Relaxed structures from a DFT study of interstitial H near the interface of SiO2 on the polar faces of 4H-SiC

They can include metastable forms and reference structures, such as a clean host or a free molecule. Learned potentials proposed many of the starting structures, and made any amorphous part.

A periodic cell (C182H17O126Si240, charge +1), relaxed in HSE06:
565
Lattice="10.6704 11.089 0 -11.524 11.089 0 -0.8096 0.6209 25.9901" pbc="T T T"
C 4.055 4.634 0.513
C 3.632 15.723 0.519
C 3.165 7.624 0.642
C 2.739 18.714 0.64
C 0.967 5.3 0.743
C -4.943 6.862 0.721
C 6.152 6.863 0.714
C -2.826 9.03 0.717
C 8.269 9.034 0.714
C -3.562 12.135 0.744
C -6.592 12.723 0.66
C 4.51 12.723 0.666
C 0.542 16.39 0.734
C 1.883 2.383 0.78
C -1.085 3.053 0.814
C -1.914 6.068 0.827
C 0.181 8.288 0.825
C -5.793 9.816 0.796
C 5.305 9.818 0.798
C -8.782 10.563 0.775
C 2.318 10.56 0.779
C -0.673 11.202 0.783
C 10.421 11.205 0.785
C 7.536 12.137 0.754
C 1.461 13.47 0.777
C -1.51 14.141 0.803
C -4.494 14.98 0.788
C 6.605 14.98 0.802
C -2.341 17.158 0.814
C -0.247 19.381 0.818
Si 2.749 5.851 1.185
Si -7.899 13.988 1.244
Si 3.202 13.987 1.248
Si 2.324 16.941 1.182
Si -6.223 8.085 1.346
Si 4.873 8.086 1.343
Si -4.065 10.326 1.284
Si 7.032 10.329 1.289
Si -5.791 16.218 1.3
Si 5.308 16.218 1.31
Si 0.604 3.58 1.407
Si -2.361 4.32 1.413
Si -3.245 7.321 1.365
Si 1.894 8.818 1.36
Si -1.118 9.499 1.391
Si -7.065 11.044 1.371
Si 4.035 11.044 1.377
Si -10.068 11.752 1.396
Si 1.032 11.75 1.395
Si -4.929 13.265 1.359
Si 6.17 13.266 1.372
Si 0.18 14.669 1.396
Si -2.789 15.409 1.397
Si -0.655 17.675 1.444
Si -3.673 18.412 1.355
Si 1.466 19.909 1.353
Si -1.546 20.591 1.389
Si -0.228 6.584 1.457
Si -1.892 12.454 1.509
Si 9.204 12.456 1.52
C 2.747 5.842 3.14
C 2.325 16.931 3.135
C -6.22 8.071 3.231
C 4.875 8.073 3.227
C 1.904 8.803 3.248
C -4.064 10.311 3.203
C 7.033 10.315 3.209
C -7.063 11.036 3.249
C -4.931 13.24 3.244
C -7.906 13.989 3.173
C 3.195 13.987 3.176
C -5.799 16.201 3.201
C 5.302 16.2 3.213
C -3.651 18.409 3.239
C 1.477 19.894 3.24
C 0.616 3.61 3.285
C -2.363 4.357 3.288
C -0.224 6.57 3.311
C -3.222 7.317 3.25
C -1.099 9.519 3.273
C 4.036 11.036 3.257
C -10.058 11.758 3.275
C 1.042 11.756 3.273
C -1.923 12.476 3.342
C 6.168 13.242 3.259
C 0.193 14.697 3.272
C -2.79 15.446 3.269
C -0.649 17.661 3.296
C -1.528 20.612 3.271
C 9.173 12.48 3.355
Si 2.338 4.125 3.834
Si 4.446 6.341 3.828
Si -4.505 8.569 3.846
Si 6.59 8.573 3.84
Si -6.216 14.477 3.845
Si 1.914 15.214 3.826
Si 4.022 17.428 3.835
Si 0.208 1.897 3.937
Si -0.655 4.844 3.913
Si -3.661 5.594 3.872
Si 1.493 7.071 3.866
Si -1.518 7.803 3.902
Si -7.492 9.307 3.868
Si 3.605 9.307 3.874
Si 0.618 10.026 3.887
Si -2.372 10.75 3.904
Si 8.725 10.754 3.913
Si -5.354 11.518 3.863
Si 5.744 11.521 3.877
Si -8.34 12.268 3.86
Si 2.758 12.268 3.864
Si -0.217 12.984 3.925
Si -3.227 13.722 3.892
Si 7.87 13.724 3.912
Si 4.883 14.477 3.857
Si -1.08 15.933 3.893
Si -4.089 16.684 3.854
Si 1.07 18.161 3.852
Si -1.945 18.893 3.889
Si 0.19 21.114 3.883
C 4.45 6.344 5.732
C -4.503 8.56 5.749
C 6.588 8.568 5.739
C -6.213 14.47 5.744
C 1.917 15.213 5.737
C -4.084 16.685 5.745
C 4.031 17.427 5.742
C 1.067 18.161 5.746
C 0.199 1.898 5.812
C 2.336 4.124 5.75
C -0.659 4.848 5.797
C -3.654 5.594 5.769
C 1.487 7.071 5.766
C -1.513 7.806 5.787
C -7.489 9.303 5.761
C 3.606 9.305 5.768
C 0.622 10.029 5.78
C -2.373 10.754 5.784
C 8.724 10.761 5.797
C -5.354 11.505 5.753
C 5.743 11.513 5.774
C -8.339 12.262 5.76
C 2.757 12.261 5.765
C -0.226 12.985 5.798
C -3.228 13.721 5.771
C 7.869 13.724 5.797
C 4.887 14.47 5.761
C -1.082 15.937 5.77
C -1.941 18.896 5.77
C 0.194 21.117 5.775
Si 0.633 3.626 6.403
Si -2.371 4.362 6.399
Si 2.761 5.843 6.387
Si -0.224 6.577 6.394
Si -3.227 7.322 6.383
Si -6.212 8.066 6.369
Si 4.884 8.067 6.37
Si 1.906 8.798 6.394
Si -1.085 9.533 6.4
Si -4.082 10.278 6.392
Si 7.014 10.278 6.4
Si -7.059 11.025 6.384
Si 4.036 11.028 6.395
Si -10.039 11.754 6.398
Si 1.055 11.757 6.403
Si -1.945 12.484 6.382
Si 9.153 12.491 6.408
Si -4.939 13.227 6.371
Si 6.159 13.235 6.401
Si -7.91 13.981 6.383
Si 3.184 13.979 6.388
Si 0.213 14.717 6.377
Si -2.797 15.45 6.367
Si -5.796 16.2 6.356
Si 5.307 16.194 6.381
Si 2.335 16.931 6.379
Si -0.643 17.666 6.364
Si -3.661 18.416 6.358
Si 1.481 19.885 6.383
Si -1.514 20.618 6.395
C -2.793 15.446 8.245
C -5.798 16.202 8.239
C -0.639 17.67 8.239
C -3.663 18.422 8.233
C 0.631 3.624 8.295
C -2.367 4.359 8.288
C 2.759 5.842 8.284
C -0.226 6.576 8.283
C -3.224 7.324 8.271
C -6.211 8.065 8.262
C 4.886 8.065 8.265
C -9.189 8.795 8.272
C 1.905 8.797 8.286
C -1.081 9.537 8.283
C -4.083 10.283 8.28
C 7.013 10.28 8.29
C -7.06 11.021 8.28
C 4.035 11.024 8.293
C -10.039 11.754 8.283
C 1.053 11.76 8.293
C -1.945 12.48 8.253
C 9.154 12.494 8.293
C -4.942 13.217 8.253
C 6.159 13.231 8.299
C -7.908 13.975 8.279
C 3.186 13.971 8.286
C 0.219 14.716 8.254
C 5.31 16.191 8.278
C 2.331 16.93 8.274
C -1.512 20.622 8.277
Si -1.483 14.195 8.841
Si -4.532 14.948 8.827
Si -2.362 17.203 8.815
Si -1.079 3.127 8.911
Si 1.058 5.349 8.918
Si -1.94 6.089 8.89
Si -4.938 6.837 8.887
Si -7.909 7.564 8.906
Si 3.19 7.567 8.914
Si 0.197 8.301 8.906
Si -2.797 9.057 8.892
Si -5.787 9.786 8.912
Si 5.307 9.783 8.919
Si -8.76 10.518 8.904
Si 2.331 10.524 8.915
Si -11.752 11.259 8.894
Si -0.663 11.269 8.904
Si -3.648 12.011 8.905
Si 7.446 12.002 8.922
Si -6.638 12.74 8.93
Si 4.455 12.743 8.945
Si -9.606 13.481 8.91
Si 1.482 13.49 8.921
Si 6.593 14.955 8.903
Si -7.488 15.696 8.911
Si 3.598 15.693 8.908
Si 0.623 16.433 8.9
Si -5.36 17.921 8.882
Si -0.226 19.386 8.889
Si -3.227 20.132 8.895
C -1.47 14.181 10.7
C -4.54 14.939 10.676
C -2.363 17.208 10.662
C -1.073 3.12 10.824
C -4.073 3.862 10.802
C 1.061 5.343 10.824
C -1.946 6.083 10.785
C -4.941 6.841 10.774
C -7.908 7.565 10.809
C 3.195 7.569 10.819
C 0.193 8.293 10.801
C -2.796 9.068 10.773
C -5.786 9.788 10.815
C 5.307 9.782 10.823
C -8.761 10.516 10.791
C 2.328 10.524 10.803
C -11.748 11.258 10.775
C -0.665 11.276 10.795
C -3.642 12.02 10.813
C 7.452 12.002 10.828
C -9.598 13.48 10.805
C 1.482 13.497 10.827
C -7.482 15.696 10.818
C 3.593 15.692 10.803
C 0.618 16.427 10.806
C -5.359 17.92 10.778
C -0.23 19.375 10.777
C -3.227 20.13 10.789
C -6.637 12.738 10.858
C 4.454 12.741 10.879
Si -2.79 15.442 11.081
Si -1.494 1.378 11.42
Si 0.652 3.606 11.422
Si -2.363 4.356 11.379
Si -5.369 5.11 11.364
Si 2.778 5.846 11.448
Si -0.24 6.563 11.408
Si -3.232 7.345 11.356
Si -9.201 8.795 11.406
Si 1.902 8.801 11.416
Si -1.084 9.55 11.389
Si -4.079 10.296 11.422
Si 7.017 10.266 11.431
Si -10.038 11.751 11.389
Si 1.045 11.765 11.404
Si -1.935 12.517 11.444
Si -4.914 13.258 11.439
Si 0.174 14.708 11.448
Si -5.748 16.182 11.379
Si 2.321 16.933 11.435
Si -0.689 17.644 11.384
Si -3.642 18.383 11.378
Si -1.505 20.615 11.376
Si -6.208 8.071 11.45
Si 4.903 8.059 11.459
Si -7.072 10.999 11.47
Si 4.02 10.993 11.479
Si 6.176 13.234 11.459
Si -7.909 13.986 11.486
Si 3.167 13.992 11.499
C -2.783 15.423 12.803
C -5.388 5.117 13.209
C -3.233 7.381 13.209
C -10.036 11.753 13.244
C -1.498 20.618 13.243
C -1.472 1.366 13.345
C 0.652 3.584 13.326
C -2.455 4.431 13.291
C -0.262 6.538 13.328
C 1.883 8.801 13.289
C -1.08 9.556 13.258
C -4.086 10.319 13.309
C 7.017 10.265 13.319
C 1.05 11.766 13.26
C -5.701 16.172 13.257
C 2.314 16.953 13.336
C -0.721 17.611 13.282
C -3.626 18.35 13.272
C 1.446 19.882 13.279
C 2.798 5.862 13.352
C -6.201 8.073 13.39
C 4.92 8.055 13.401
C -7.077 10.985 13.393
C 4.013 10.973 13.402
C -1.938 12.542 13.419
C 6.185 13.237 13.404
C -4.897 13.276 13.368
C 0.134 14.709 13.398
C -7.919 14.004 13.452
C 3.158 14.013 13.466
Si -0.644 4.78 13.826
Si -3.741 5.712 13.804
Si -1.525 7.826 13.835
Si -1.331 15.875 13.834
Si -3.882 16.519 13.781
Si -1.932 18.884 13.834
Si -2.727 2.612 13.855
Si -6.624 6.327 13.9
Si 4.569 6.299 13.915
Si 1.458 7.09 13.906
Si -4.469 8.597 13.935
Si -10.478 10.036 13.868
Si 0.618 10.049 13.88
Si 8.74 10.714 13.899
Si -2.371 10.783 13.918
Si -3.164 13.969 13.863
Si 0.97 18.163 13.883
Si 0.247 1.849 13.964
Si 2.299 4.189 14.023
Si 6.664 8.511 13.954
Si -7.557 9.226 14.026
Si 3.557 9.211 14.036
Si -5.36 11.542 13.957
Si 5.725 11.477 13.975
Si -8.357 12.233 13.952
Si 2.731 12.235 13.963
Si -0.203 12.96 13.987
Si -6.158 14.508 13.95
Si 4.916 14.527 13.954
Si 1.804 15.289 14.037
C -1.923 3.942 14.855
C -2.802 15.492 15.121
H -3.753 5.777 15.278
H 0.82 18.237 15.331
H 1.286 7.157 15.351
O -6.382 6.171 15.522
O 4.799 6.159 15.541
O -1.612 7.921 15.461
O -10.435 10.213 15.51
O 0.665 10.211 15.522
O -2.364 10.51 15.544
O 8.743 10.497 15.532
O -1.985 19.022 15.462
O 0.425 1.655 15.618
H -2.473 4.471 15.625
O 1.964 4.492 15.625
O -4.138 8.595 15.562
O 6.994 8.554 15.581
O -7.786 8.942 15.64
O 3.324 8.93 15.648
O -5.464 11.548 15.571
O 5.632 11.505 15.585
O -8.579 12.117 15.578
O 2.521 12.112 15.589
O -0.001 12.744 15.645
O -5.995 14.72 15.578
O 5.147 14.77 15.566
O 1.54 15.584 15.646
Si -2.642 9.009 16.113
Si -3.034 20.079 16.117
Si -10.001 11.628 16.204
Si 1.096 11.629 16.217
H -2.819 15.532 16.206
Si -6.338 15.998 16.509
Si 4.747 16.041 16.497
H -0.7 1.803 17.075
Si 2.392 5.127 17.075
O 2.447 6.741 17.08
Si -8.035 8.249 17.104
Si 3.072 8.242 17.114
Si -5.314 11.844 17.14
Si 5.788 11.831 17.148
H -1.133 12.864 17.089
Si 1.962 16.226 17.084
O 2.003 17.841 17.082
O -4.078 12.862 17.323
O 7.023 12.857 17.3
O -7.658 15.635 17.363
O 3.443 15.647 17.363
O -4.857 5.328 17.64
O -2.37 8.95 17.675
O -6.646 12.56 17.732
O 4.455 12.556 17.725
O -5.268 16.369 17.65
O -2.774 20.03 17.682
O -6.577 8.19 17.783
O 4.527 8.192 17.798
O -5.049 10.407 17.849
O -9.889 11.494 17.802
O 1.217 11.487 17.814
O -1.084 1.567 17.926
O 6.063 10.407 17.873
O -1.514 12.635 17.945
O -9.03 9.104 18.05
O 2.067 9.09 18.056
O 1.498 4.579 18.303
O 1.081 15.681 18.323
O -2.404 3.8 18.448
Si -2.923 13.246 18.386
Si 8.173 13.263 18.364
O -2.819 14.868 18.503
Si -5.537 9.074 18.633
Si 5.571 9.069 18.648
O -2.159 6.49 18.687
O -2.583 17.565 18.699
Si -2.723 7.993 18.926
Si -9.629 10.325 18.929
Si 1.472 10.315 18.935
Si -3.137 19.072 18.929
O -4.333 8.077 19.034
O -4.747 19.16 19.038
Si -6.982 13.31 19.133
Si 4.121 13.312 19.125
Si -5.236 5.05 19.235
Si -5.655 16.13 19.248
O -8.542 13.698 19.264
O 2.563 13.703 19.267
O -6.057 14.58 19.405
O 5.054 14.58 19.375
Si -2.413 5.077 19.451
Si -2.835 16.16 19.48
Si 1.876 3.712 19.638
Si 1.457 14.806 19.649
O -0.366 21.115 19.65
H -6.29 5.932 19.726
O 0.067 10.016 19.658
H -6.706 17.029 19.715
O -3.354 12.551 19.781
O 7.748 12.581 19.767
O -6.25 9.559 19.981
O 4.861 9.556 19.997
O -3.885 5.233 20.105
O -8.593 10.669 20.145
O 2.512 10.662 20.146
O -4.31 16.319 20.126
O 0.523 3.005 20.174
O -2.058 8.6 20.249
O 0.103 14.101 20.184
O -6.569 12.256 20.273
O 4.535 12.255 20.263
O -2.474 19.678 20.253
O -1.324 4.838 20.609
O -1.743 15.939 20.64
Si -7.046 10.772 20.664
Si 4.057 10.774 20.664
Si -1.013 9.688 20.815
Si -1.439 20.779 20.81
O 2.423 4.666 20.856
O 2.008 15.752 20.873
Si -0.52 3.598 21.276
O -1.855 10.976 21.308
O 9.23 10.977 21.289
Si -2.852 12.255 21.281
Si 8.241 12.261 21.268
Si -0.941 14.688 21.289
O -1.553 2.459 21.733
O -1.979 13.548 21.733
O 1.052 6.702 21.763
O 0.631 17.791 21.765
O -0.252 9.007 22.072
O -0.671 20.105 22.067
Si 1.651 5.248 22.165
O -6.581 10.689 22.213
O 4.511 10.702 22.216
O -4.176 12.029 22.207
O 6.917 12.034 22.192
Si 1.23 16.339 22.176
O 0.406 4.223 22.468
O -0.012 15.31 22.482
Si 0.193 7.633 22.769
Si -0.23 18.728 22.764
Si -5.474 11.529 23.065
Si 5.624 11.539 23.062
O -1.122 6.785 23.231
O -1.546 17.881 23.224
O 2.534 5.487 23.501
O 2.109 16.586 23.513
O -6.302 12.654 23.847
O 4.804 12.667 23.847
O 0.721 19.017 24.048
O -2.268 4.464 24.139
O 1.145 7.92 24.052
O -2.689 15.552 24.129
O -7.401 14.79 24.245
O 3.689 14.79 24.249
O -1.342 2.037 24.345
O -6.024 5.996 24.333
O -7.162 8.189 24.293
O -4.421 8.246 24.311
O 3.93 8.187 24.289
O -4.932 10.649 24.294
O 6.167 10.657 24.288
O -1.766 13.121 24.34
O -6.454 17.087 24.326
O -4.852 19.341 24.308
O -8.716 10.122 24.357
O 2.378 10.117 24.357
O -2.386 10.378 24.364
O -11.101 11.254 24.357
O 0 11.252 24.359
O -8.9 12.677 24.387
O 2.206 12.67 24.392
O -2.815 21.472 24.363
Si -1.506 5.877 24.503
Si -1.929 16.968 24.492
Si -7.849 16.263 24.612
Si 3.25 16.265 24.621
Si -5.781 7.516 24.843
Si 5.313 7.518 24.838
Si -8.658 8.567 24.78
Si 2.435 8.563 24.782
Si 7.31 9.681 24.849
Si -7.444 13.293 24.764
Si 3.658 13.294 24.769
Si -3.784 9.675 24.852
Si -9.6 11.328 24.923
Si 1.5 11.324 24.927
Si -1.465 11.63 24.911
Si 9.63 11.634 24.912
Si -2.301 3.125 25.08
Si -2.726 14.212 25.069
O -0.099 5.665 25.323
O -0.523 16.757 25.314
O -2.54 6.765 25.386
O -4.075 13.232 25.36
O 7.021 13.233 25.371
O -2.966 17.856 25.373
H 0.987 3.015 25.676
H -0.647 8.859 25.721
H -6.631 10.446 25.693
H 4.468 10.452 25.695
H 0.572 14.098 25.672
H -5.274 15.588 25.684
H 5.828 15.588 25.698
H -1.078 19.959 25.713
